Relaxed structures: amorphous Si72Ca28 oxynitride with 32% N

A learned potential made each cell by melting and quenching, and DFT then relaxed it at 0 K.

A cell of the glass, with its volume free (Ca12N20O42Si30), relaxed in r2SCAN+rVV10:
104
Lattice="11.1234 0 0 0 11.1234 0 0 0 11.1234" pbc="T T T"
O 3.174 8.454 0.024
O 5.985 4.76 0.134
Si 4.79 8.685 0.343
O 10.095 8.979 0.424
Si 1.141 2.896 0.742
N 9.175 0.574 0.884
O 4.61 10.203 0.932
N 2.6 2.141 0.957
O 7.251 2.613 1.042
O 7.845 6.75 1.23
Ca 10.843 7.025 1.304
Si 9.25 9.982 1.413
Si 6.286 3.851 1.496
O 5.387 7.871 1.714
N 7.7 9.515 1.723
Si 8.303 1.676 1.89
Ca 4.097 5.892 1.906
O 4.749 3.541 1.962
Si 7.072 8.072 1.997
N 0.476 3.297 2.236
Si 3.556 2.421 2.293
Si 4.442 10.496 2.511
N 4.543 1.052 2.599
Si 7.95 5.86 2.685
N 6.743 4.727 2.837
N 9.579 5.469 2.81
O 10.249 10.113 2.762
O 9.136 2.699 2.911
Si 10.222 3.939 2.991
O 7.439 0.998 3.102
O 3.139 9.685 3.057
O 0.434 7.784 3.258
O 7.378 7.268 3.474
Si 5.909 0.825 3.626
O 5.646 10.28 3.626
N 2.889 3.17 3.684
Si 1.24 3.018 3.801
Si 11.005 9.173 3.828
O 3.845 6.14 4.1
O 11.092 3.978 4.442
O 0.867 1.602 4.543
Ca 4.897 4.085 4.554
Si 2.725 9.737 4.642
N 1.064 10.052 4.739
N 5.697 1.757 4.999
Ca 10.637 6.366 4.97
O 9.918 8.746 5.026
Ca 8.27 2.078 5.335
O 3.445 11.004 5.384
Si 0.527 0.376 5.486
Si 3.186 6.699 5.462
O 3.186 8.395 5.455
O 10.009 0.216 5.593
Ca 7.065 7.82 5.697
Si 4.613 0.936 5.989
N 1.736 6.062 5.967
Si 9.491 9.854 6.177
O 8.698 6.488 6.299
N 7.883 9.83 6.415
O 8.242 3.895 6.525
O 4.407 6.35 6.583
O 1.407 3.304 6.726
O 5.468 10.916 6.809
Si 1.185 4.93 7.027
N 1.067 0.584 7.149
N 3.731 1.828 7.124
O 10.669 5.021 7.072
Si 8.942 5.187 7.247
O 7.603 1.306 7.301
Si 7.05 10.949 7.334
Si 2.05 1.996 7.418
O 10.555 9.58 7.448
O 5.771 8.156 7.73
Ca 3.736 9.901 7.853
Si 4.698 6.93 8.088
Si 0.46 10.554 8.345
O 1.658 4.959 8.602
O 3.331 7.65 8.639
Ca 7.37 3.036 8.666
Si 3.975 1.9 8.907
N 8.737 5.072 8.907
O 5.343 5.717 8.947
O 6.84 10.412 8.868
O 2.266 2.166 9.046
O 8.122 8.077 9.038
Si 6.718 8.817 9.064
Ca 10.572 3.794 9.222
N 1.605 9.603 9.155
O 4.091 0.37 9.413
N 4.986 3.089 9.416
Ca 10.219 8.236 9.414
O 10.527 11.09 9.499
O 9.128 2.209 9.774
Si 2.207 8.139 9.824
Si 4.737 4.584 10.085
Si 1.858 5.425 10.18
Ca 7.37 6.283 10.175
N 1.091 6.96 10.304
N 5.765 8.257 10.269
Si 9.956 1.11 10.559
N 3.397 5.281 10.796
Ca 2.53 0.131 10.949
O 0.258 1.828 10.976
O 0.872 4.326 10.989

A cell of the glass, with its volume free (Ca11N18O40Si28), relaxed in r2SCAN+rVV10:
97
Lattice="10.883 0 0 0 10.883 0 0 0 10.883" pbc="T T T"
O 1.387 4.837 0.138
Si 8.754 0.147 0.487
N 10.203 1.039 0.507
N 2.481 7.18 0.571
Si 5.091 3.634 0.84
O 1.866 2.507 1.145
Si 4.08 7.601 1.081
Si 5.729 0.594 1.226
Ca 10.19 3.243 1.16
Si 0.929 7.868 1.228
O 2.771 0.012 1.419
O 5.098 2.099 1.361
Si 2.104 4.043 1.374
Si 6.772 5.961 1.369
O 8.892 9.563 1.354
N 7.392 0.563 1.568
O 3.746 4.278 1.563
O 6.388 4.325 1.55
O 5.22 6.515 1.569
O 0.121 6.598 1.879
N 1.067 9.065 2.319
N 3.93 8.628 2.41
Si 2.568 9.677 2.451
O 7.735 6.418 2.586
O 6.651 8.917 2.589
Si 7.839 10.029 2.568
O 5.173 0.075 2.711
N 1.263 4.412 2.835
Ca 10.744 0.107 2.86
Ca 3.337 1.505 2.962
O 9.377 2.829 3.266
Si 0.478 5.873 3.283
Si 5.207 9.358 3.281
O 1.171 1.682 3.629
Ca 7.45 1.891 4.031
Ca 4.628 4.839 3.981
N 9.827 5.457 3.972
O 2.713 10.343 4.037
N 8.488 10.609 3.996
Si 1.499 3.176 4.077
Si 8.449 6.538 4.096
N 1.29 6.869 4.429
O 3.041 3.283 4.483
Si 9.758 3.841 4.476
N 9.29 8.018 4.526
O 5.169 9.334 4.828
O 0.506 9.366 4.964
Si 10.875 7.807 5.112
O 0.341 3.527 5.201
N 5.999 3.466 5.25
N 7.288 6.084 5.222
O 4.041 6.51 5.201
Si 8.72 9.534 5.313
Si 1.998 9.857 5.418
O 8.618 3.608 5.593
Si 2.569 6.868 5.664
Si 7.238 4.535 5.792
O 7.491 9.177 6.244
Ca 5.749 7.836 6.254
N 2.612 8.506 6.398
O 9.651 10.426 6.484
O 10.769 7.216 6.638
O 2.031 5.726 6.738
N 1.71 0.003 6.776
Si 5.719 3.125 6.924
O 6.023 1.652 7.373
Ca 1.124 2.924 7.416
O 6.925 4.312 7.428
Si 0.62 6.038 7.522
Si 0.038 10.764 7.504
O 4.358 3.783 7.551
Ca 7.281 10.846 7.727
O 10.634 4.733 7.784
Si 2.184 9.485 7.801
N 10.714 1.276 8.422
N 0.586 9.394 8.449
O 5.944 9.237 8.63
Ca 8.635 5.015 8.966
N 1.057 6.77 9.019
O 9.307 7.536 8.976
O 3.307 9.78 8.992
Si 3.778 3.844 9.058
O 2.583 2.792 9.188
Si 10.8 8.043 9.284
O 3.352 5.4 9.412
N 8.395 0.176 9.737
Si 9.608 1.48 9.691
Si 4.797 9.555 9.691
O 9.193 3.053 9.943
O 5.031 3.632 10.129
Si 2.089 6.081 10.171
Ca 7.703 8.386 10.157
Ca 1.734 0.941 10.493
O 4.822 8.251 10.658
O 5.202 10.797 10.725
O 7.415 6.229 10.819
O 0.034 8.363 10.862

A cell of the glass, with its volume free (Ca11N20O41Si30), relaxed in r2SCAN+rVV10:
102
Lattice="11.107 0 0 0 11.107 0 0 0 11.107" pbc="T T T"
Si 7.749 1.992 0.183
N 6.675 9.301 0.349
Ca 4.837 1.558 0.391
O 2.519 2.115 0.424
Si 0.729 5.651 0.413
O 2.012 4.658 0.535
Si 6.141 7.713 0.722
N 8.182 3.279 1.193
N 0.988 8.978 1.31
Si 2.314 3.372 1.422
O 4.656 7.833 1.388
N 7.062 0.948 1.556
O 9.792 7.831 1.653
O 3.356 10.097 1.681
Si 6.9 10.327 1.8
O 3.86 3.497 1.947
O 0.641 6.215 1.927
O 7.233 7.165 1.856
O 1.29 0.648 2.017
Si 1.746 10.216 2.128
Si 0.271 7.788 2.252
Si 7.529 2.522 2.509
Si 4.269 8.994 2.514
O 1.245 3.099 2.612
Si 8.507 8.032 2.639
O 8.165 9.628 2.555
O 5.625 9.889 2.769
Si 0.902 1.552 3.33
N 6.124 3.325 3.303
Si 4.554 3.986 3.352
O 4.66 5.636 3.433
O 10.417 1.189 3.506
O 1.787 10.091 3.747
Ca 7.007 5.8 3.819
N 3.512 8.154 3.826
N 0.471 7.84 3.976
N 8.289 2.556 4.074
N 8.742 7.301 4.106
Si 1.926 8.676 4.517
O 3.762 3.528 4.628
Si 4.306 6.803 4.656
Si 9.475 1.536 4.802
N 1.692 1.622 4.782
Si 6.812 2.908 4.824
Ca 1.591 4.45 4.756
Si 10.269 7.042 4.887
O 10.659 5.459 5.012
O 5.808 7.263 5.086
O 8.556 0.311 5.406
O 6.225 1.602 5.58
O 6.83 4.306 5.732
N 3.32 6.191 5.886
N 10.323 2.249 6.048
O 2.106 8.854 6.083
Si 0.807 1.774 6.189
Ca 3.787 2.037 6.248
Si 7.181 0.404 6.319
Ca 7.699 8.193 6.334
O 6.57 10.056 6.255
O 10.055 7.646 6.383
Ca 9.645 4.345 6.725
O 1.6 3.163 6.798
Ca 4.334 9.125 6.868
O 4.509 0.258 7.284
O 1.292 0.613 7.305
Si 6.445 4.472 7.392
Si 3.822 5.967 7.494
Ca 0.969 7.584 7.466
O 5.546 3.083 7.685
N 5.594 5.846 7.771
N 7.553 1.114 7.899
O 3.048 4.666 8.142
N 0.239 5.159 8.109
Si 1.531 4.102 8.156
O 10.134 0.232 8.303
N 7.798 4.005 8.281
Si 0.573 10.909 8.536
Si 6.865 2.551 8.621
N 3.715 7.24 8.64
N 6.241 8.511 8.642
Si 4.234 0.063 8.828
O 0.564 9.332 8.84
Si 8.715 0.455 8.964
Si 5.398 7.115 8.972
O 3.289 9.945 9.08
O 3.581 1.461 9.447
O 1.384 3.037 9.369
O 9.279 6.634 9.43
Si 10.694 5.852 9.503
O 8.222 10.081 9.473
Si 6.631 9.674 9.752
O 5.605 10.992 9.767
O 1.104 0.494 9.942
Si 2.073 1.763 10.013
N 6.514 2.496 10.259
N 0.758 6.835 10.309
O 8.907 1.295 10.358
Ca 2.476 8.432 10.401
Ca 8.013 4.927 10.511
Ca 10.149 8.603 10.46
O 6.015 6.661 10.565
O 10.532 4.813 10.868

A cell of the glass, with its volume free (Ca12N20O42Si30), relaxed in r2SCAN+rVV10:
104
Lattice="11.1571 0 0 0 11.1571 0 0 0 11.1571" pbc="T T T"
O 10.629 4.469 0.122
Si 3.171 4.146 0.231
O 8.445 8.527 0.184
N 11.117 9.48 0.409
Ca 6.11 4.644 0.541
O 7.742 3.092 0.556
Si 1.021 8.23 0.721
N 8.93 11.068 0.872
O 3.807 5.457 1.04
O 8.941 6.198 1.132
O 6.206 10.739 1.147
O 3.644 0.553 1.265
N 1.905 3.518 1.289
Si 10.465 5.569 1.326
O 0.251 6.88 1.274
Si 8.133 2.688 2.043
O 1.942 8.725 1.981
Si 4.819 10.933 2.01
Si 7.708 10.889 1.979
Ca 10.984 0.454 2.116
O 9.738 2.502 2.328
O 4.371 9.454 2.51
N 7.5 1.283 2.738
Si 4 5.278 2.681
Si 1.309 4.108 2.812
N 5.102 4.057 2.782
N 10.86 4.866 2.809
O 7.722 3.961 3.036
Ca 9.096 7.923 2.978
Si 2.847 9.412 3.119
O 7.768 9.713 3.106
Ca 3.119 1.922 3.174
O 4.557 6.702 3.221
O 5.116 0.637 3.427
Si 10.404 3.368 3.588
N 2.563 4.989 3.588
N 0.838 2.718 3.693
N 2.426 10.867 3.826
Si 6.323 4.077 3.902
Si 6.508 1.264 4.08
O 10.552 11.142 4.343
O 2.964 8.356 4.423
Si 4.182 7.31 4.661
O 6.145 2.703 4.796
N 10.635 8.282 4.768
O 9.698 3.327 5.021
O 6.437 5.296 4.958
Si 2.465 5.028 5.344
O 5.6 7.832 5.257
Si 10.793 9.895 5.299
O 6.999 0.488 5.365
N 8.121 7.348 5.508
Ca 7.13 9.565 5.483
Si 2.488 10.907 5.503
Ca 11.099 1.686 5.787
O 0.996 5.399 5.83
O 3.114 3.673 5.938
N 3.552 6.302 5.919
Si 6.671 6.624 5.853
O 2.351 1.318 5.961
O 1.177 10.021 6.027
Si 9.534 7.993 6.056
Ca 1.409 7.625 6.184
O 3.833 10.549 6.401
N 9.605 9.676 6.646
Ca 10.07 4.665 6.823
Ca 5.784 1.25 7.014
Si 2.731 2.545 7.052
O 10.156 7.023 7.245
N 5.967 6.432 7.438
Si 4.285 6.747 7.48
O 1.232 2.809 7.629
O 3.88 8.329 7.563
O 6.071 10.067 7.606
Si 4.462 9.84 7.78
N 11.037 0.524 7.994
O 8.13 4.91 7.952
N 3.965 2.304 8.122
Si 10.258 10.254 8.19
O 10.034 2.984 8.345
O 1.027 6.551 8.533
O 0.095 8.953 8.591
Si 0.136 2.02 8.697
Si 6.856 5.568 8.667
Si 10.819 7.413 8.694
O 3.587 6.182 8.833
O 5.923 4.258 9.139
O 6.292 1.742 9.222
O 4.135 10.483 9.215
Si 5.027 2.865 9.322
Ca 8.252 3.133 9.542
O 9.167 10.157 9.468
Si 2.179 6.285 9.677
O 9.885 6.93 9.892
Ca 6.547 10.697 9.902
N 7.176 6.272 10.176
Ca 2.911 0.912 10.318
N 0.73 2.11 10.285
N 1.988 4.74 10.281
O 2.003 7.57 10.69
N 4.309 3.073 10.834
Si 8.513 6.971 10.825
Si 0.849 3.615 10.984
Si 9.542 9.814 11.104

A cell of the glass, with its volume free (Ca11N18O40Si28), relaxed in r2SCAN+rVV10:
97
Lattice="10.7785 0 0 0 10.7785 0 0 0 10.7785" pbc="T T T"
Si 0.085 1.278 0.127
O 7.879 5.426 0.361
O 0.996 10.69 0.442
O 1.484 6.305 0.52
N 0.973 2.574 0.602
Si 4.659 8.638 0.573
O 3.204 4.136 0.838
O 5.98 0.798 0.932
O 3.714 7.377 0.924
N 9.4 1.15 1.107
N 3.739 10.052 1.107
Si 8.67 10.356 1.122
O 9.723 9.097 1.52
Si 2.087 10.163 1.508
O 5.972 8.398 1.575
O 9.686 3.948 1.662
Si 2.295 7.146 1.689
Si 8.207 4.766 1.802
Si 4.793 0.365 1.857
Si 8.935 2.5 2.05
N 1.474 8.655 1.978
N 7.406 3.313 2.196
Ca 0.996 4.396 2.176
O 7.743 10.272 2.496
O 4.186 1.656 2.691
Ca 4.37 4.539 2.73
O 1.943 0.407 2.786
Si 10.735 8.874 2.791
Si 6.571 9.187 2.829
N 8.424 6.076 2.889
N 2.358 6.229 3.12
O 5.386 10.265 3.254
Si 2.728 1.617 3.504
O 2.042 3.038 3.491
Ca 6.723 1.655 3.604
O 9.238 1.901 3.581
O 10.296 10.12 3.82
N 0.019 7.57 3.919
Si 9.751 6.204 4.036
O 7.075 8.215 4.041
Si 7.292 6.484 4.178
N 5.869 5.711 4.346
Si 1.852 7.346 4.336
O 2.722 8.66 4.507
Si 9.726 0.701 4.556
N 10.516 4.819 4.61
N 4.32 3.642 4.969
N 3.037 1.18 5.174
O 0.275 1.229 5.417
Ca 1.912 4.262 5.356
N 8.543 6.377 5.397
Ca 4.331 9.82 5.454
N 5.747 1.146 5.613
N 8.524 0.332 5.659
Si 5.217 4.919 5.683
Ca 8.959 8.764 5.742
Si 4.442 2.181 5.785
O 1.89 6.609 5.867
Si 9.465 4.908 5.983
Si 1.678 0.793 6.14
Si 7.034 0.498 6.488
N 8.821 3.517 6.618
O 6.212 4.142 6.809
N 4.361 5.889 6.807
O 1.563 10.091 6.778
Si 3.035 6.837 7.042
O 6.653 9.821 7.148
O 10.311 5.625 7.223
O 3.534 8.401 7.251
O 1.686 1.857 7.43
O 4.122 2.588 7.381
Ca 9.887 1.665 7.502
Si 7.43 3.326 7.49
O 7.291 1.641 7.747
O 9.635 8.264 7.753
Ca 5.915 7.698 8.146
Si 2.609 9.59 8.059
N 3.698 0.073 8.215
Si 9.662 6.734 8.201
Si 3.148 1.61 8.279
O 2.43 6.446 8.532
O 8.127 6.352 8.657
Ca 4.254 4.553 8.796
O 7.409 3.812 9.071
O 1.765 8.943 9.207
O 10.425 0.886 9.399
Ca 6.253 0.07 9.547
O 1.617 4.406 9.519
O 10.646 6.629 9.503
O 5.788 5.877 9.553
O 3.213 2.416 9.675
Si 7.282 5.339 9.658
Si 1.358 6.008 9.693
Ca 10.446 9.283 9.705
O 5.218 8.828 9.882
O 8.154 9.942 10.459
Si 2.224 3.31 10.652

A cell of the glass, with its volume free (Ca11N20O41Si30), relaxed in r2SCAN+rVV10:
102
Lattice="10.9928 0 0 0 10.9928 0 0 0 10.9928" pbc="T T T"
Si 6.671 2.008 0.032
O 10.972 5.121 0.246
Ca 10.354 0.644 0.331
Si 0.765 6.541 0.261
O 5.074 1.825 0.418
Si 9.5 8.454 0.576
Si 10.452 3.624 0.652
Si 3.865 0.925 0.991
O 6.959 9.527 1.138
N 0.51 2.504 1.234
O 9.925 9.771 1.388
O 8.83 7.293 1.452
O 7.314 1.978 1.559
Ca 6.529 7.283 1.736
N 3.133 8.498 1.747
O 9.271 3.94 1.812
O 6.312 5.033 1.771
O 1.027 6.74 1.891
O 4.572 10.806 1.94
O 2.87 1.578 2.096
Si 1.515 2.356 2.514
Si 8.323 2.795 2.503
O 3.473 5.909 2.629
Si 2.474 7.205 2.554
Si 4.032 9.496 2.708
Ca 8.156 10.363 2.754
O 9.239 1.512 2.943
Ca 10.014 6.015 3.017
N 1.973 3.81 3.309
Si 6.159 4.466 3.26
O 5.386 8.772 3.291
N 4.784 3.564 3.547
Si 3.456 4.577 3.628
O 7.522 3.539 3.704
O 10.355 10.443 3.884
N 0.622 1.894 4.059
O 2.053 7.62 4.105
O 7.67 8.174 4.143
O 6.272 5.793 4.248
O 3.28 9.965 4.161
Si 10.136 1.045 4.296
Si 0.772 3.55 4.473
Si 6.302 9.003 4.64
N 10.271 7.612 4.66
Ca 4.915 1.644 4.904
N 6.767 10.605 4.875
N 10.747 4.654 5.031
Si 2.361 8.928 5.025
Si 10.497 9.255 5.007
O 3.246 5.165 5.139
Si 8.742 7.749 5.396
N 9.133 1.15 5.614
O 0.991 9.547 5.631
Si 6.289 6.315 5.801
N 5.674 7.944 5.838
Si 8.09 10.83 5.995
N 9.123 9.368 6.084
Ca 0.908 6.276 6.239
N 7.987 6.419 6.211
Ca 9.192 3.544 6.373
O 3.006 8.295 6.368
Si 3.842 4.618 6.604
N 4.149 2.946 6.693
O 5.336 5.395 6.728
Si 4.509 8.452 6.948
O 4.755 10.051 7.166
O 2.654 5.255 7.512
N 7.396 10.878 7.59
O 0.149 3.081 7.759
O 10.058 6.986 7.78
Si 8.508 6.449 7.932
O 2.853 1.039 8.174
Si 4.033 2.215 8.218
N 8.569 2.367 8.206
Si 5.814 10.678 8.24
O 8.646 4.877 8.43
O 4.546 7.7 8.375
Ca 10.399 9.085 8.531
O 5.318 1.201 8.572
Si 8.236 0.829 8.705
Si 10.435 2.114 8.83
N 7.333 7.189 8.781
O 9.859 0.416 8.889
Ca 1.708 4.211 9.164
O 1.512 9.874 9.225
Si 5.943 7.766 9.35
Si 2.033 0.393 9.397
O 3.732 3.276 9.417
Si 8.316 3.575 9.373
N 5.941 9.548 9.566
O 0.849 1.49 9.69
N 9.76 3.001 10.243
N 6.91 3.453 10.239
N 7.538 0.643 10.309
Ca 3.211 8.446 10.336
O 8.681 9.151 10.259
O 2.085 6.427 10.384
Si 7.234 9.952 10.626
O 5.329 7.117 10.717
O 3.003 0.28 10.766
Ca 5.104 4.753 10.762
O 10.805 7.783 10.761
